Relaxed structures: Im-3m Li(100) on Pnma IrGe(101)

5 cells of Li(100) on 2 of IrGe(101), with [001] along [010]; the film is strained by +2.2% and −3.6% in the plane and +1.0% along its normal. The learned potential PET-MAD placed the film on the substrate, for up to three pairs of terminations. DFT then relaxed up to 6 Å on each side of the interface, with the rest of the substrate held and the rest of the film rigid, and the same atoms of each slab alone.

The interface (Ge24Ir24Li35), relaxed in r2SCAN+rVV10:
83
Lattice="3.5508 0 0 0 16.7369 0 0 0 35.84" pbc="T T F"
Ge 0.878 4.125 6.634
Ge 0.878 12.493 6.634
Ge 0.882 0.563 7.167
Ge 0.882 8.931 7.167
Ir 2.655 2.366 7.329
Ir 2.655 10.734 7.329
Ir 0.885 6.476 7.481
Ir 0.885 14.844 7.481
Ir 2.659 -0.001 8.975
Ir 2.659 8.368 8.975
Ir 0.886 4.107 9.079
Ge 2.662 5.872 9.075
Ir 0.886 12.476 9.079
Ge 2.662 14.24 9.075
Ge 2.664 2.381 9.772
Ge 2.664 10.75 9.772
Ge 0.885 0.283 10.699
Ge 0.885 8.651 10.699
Ge 0.889 5.189 11.355
Ir 2.664 6.907 11.431
Ge 0.889 13.557 11.355
Ir 2.664 15.275 11.431
Ir 0.889 2.697 11.479
Ir 0.889 11.065 11.479
Ir 0.889 0.469 13.206
Ir 2.665 4.669 13.159
Ir 0.889 8.831 13.189
Ir 2.665 13.05 13.16
Ge 2.664 2.19 13.295
Ge 2.664 10.553 13.259
Ge 2.665 7.105 13.908
Ge 2.665 15.476 13.898
Ge 0.889 4.973 14.822
Ge 0.89 13.34 14.855
Ir 2.665 11.589 15.549
Ge 0.89 1.525 15.598
Ir 2.665 3.232 15.613
Ir 0.89 7.427 15.621
Ge 0.89 9.879 15.575
Ir 0.89 15.782 15.632
Ir 0.89 5.153 17.282
Ge 2.666 15.252 17.297
Ir 2.666 1.006 17.416
Ge 2.666 6.878 17.356
Ir 2.666 9.394 17.414
Ir 0.89 13.509 17.387
Ge 2.666 11.864 17.933
Ge 2.666 3.534 18.051
Li 0.891 7.934 18.73
Li 0.891 16.107 18.679
Li 0.891 10.677 18.989
Li 0.891 2.042 19.053
Li 2.667 13.784 19.637
Li 0.893 4.82 19.724
Li 2.667 0.378 20.372
Li 2.667 9.529 20.35
Li 2.668 6.729 20.656
Li 2.669 3.206 21.069
Li 0.893 11.818 22.036
Li 0.893 15.156 22.141
Li 0.894 8.43 22.442
Li 0.894 1.575 22.553
Li 0.894 5.131 22.555
Li 2.67 0.059 24.172
Li 2.67 3.406 24.172
Li 2.67 6.754 24.172
Li 2.67 10.101 24.172
Li 2.67 13.449 24.172
Li 0.893 1.737 25.873
Li 0.893 5.085 25.873
Li 0.893 8.432 25.873
Li 0.893 11.779 25.873
Li 0.893 15.127 25.873
Li 2.671 0.07 27.572
Li 2.671 3.418 27.572
Li 2.671 6.765 27.572
Li 2.671 10.112 27.572
Li 2.671 13.46 27.572
Li 0.895 1.746 29.438
Li 0.895 5.093 29.438
Li 0.895 8.441 29.438
Li 0.895 11.788 29.438
Li 0.895 15.135 29.438

The strained slab of Im-3m Li(100) alone (Li35), relaxed in r2SCAN+rVV10:
35
Lattice="3.5508 0 0 0 16.7369 0 0 0 24" pbc="T T F"
Li 0.899 1.782 6.733
Li 0.899 5.13 6.733
Li 0.899 8.477 6.733
Li 0.899 11.824 6.733
Li 0.899 15.172 6.733
Li 2.675 0.106 8.6
Li 2.675 3.454 8.6
Li 2.675 6.801 8.6
Li 2.675 10.148 8.6
Li 2.675 13.496 8.6
Li 0.898 1.774 10.299
Li 0.898 5.121 10.299
Li 0.898 8.468 10.299
Li 0.898 11.816 10.299
Li 0.898 15.163 10.299
Li 2.674 0.096 12.001
Li 2.674 3.443 12.001
Li 2.674 6.79 12.001
Li 2.674 10.138 12.001
Li 2.674 13.485 12.001
Li 0.898 1.774 13.702
Li 0.898 5.121 13.702
Li 0.898 8.469 13.702
Li 0.898 11.816 13.702
Li 0.898 15.163 13.702
Li 2.675 0.107 15.4
Li 2.675 3.454 15.4
Li 2.675 6.801 15.4
Li 2.675 10.149 15.4
Li 2.675 13.496 15.4
Li 0.899 1.782 17.267
Li 0.899 5.13 17.267
Li 0.899 8.477 17.267
Li 0.899 11.825 17.267
Li 0.899 15.172 17.267
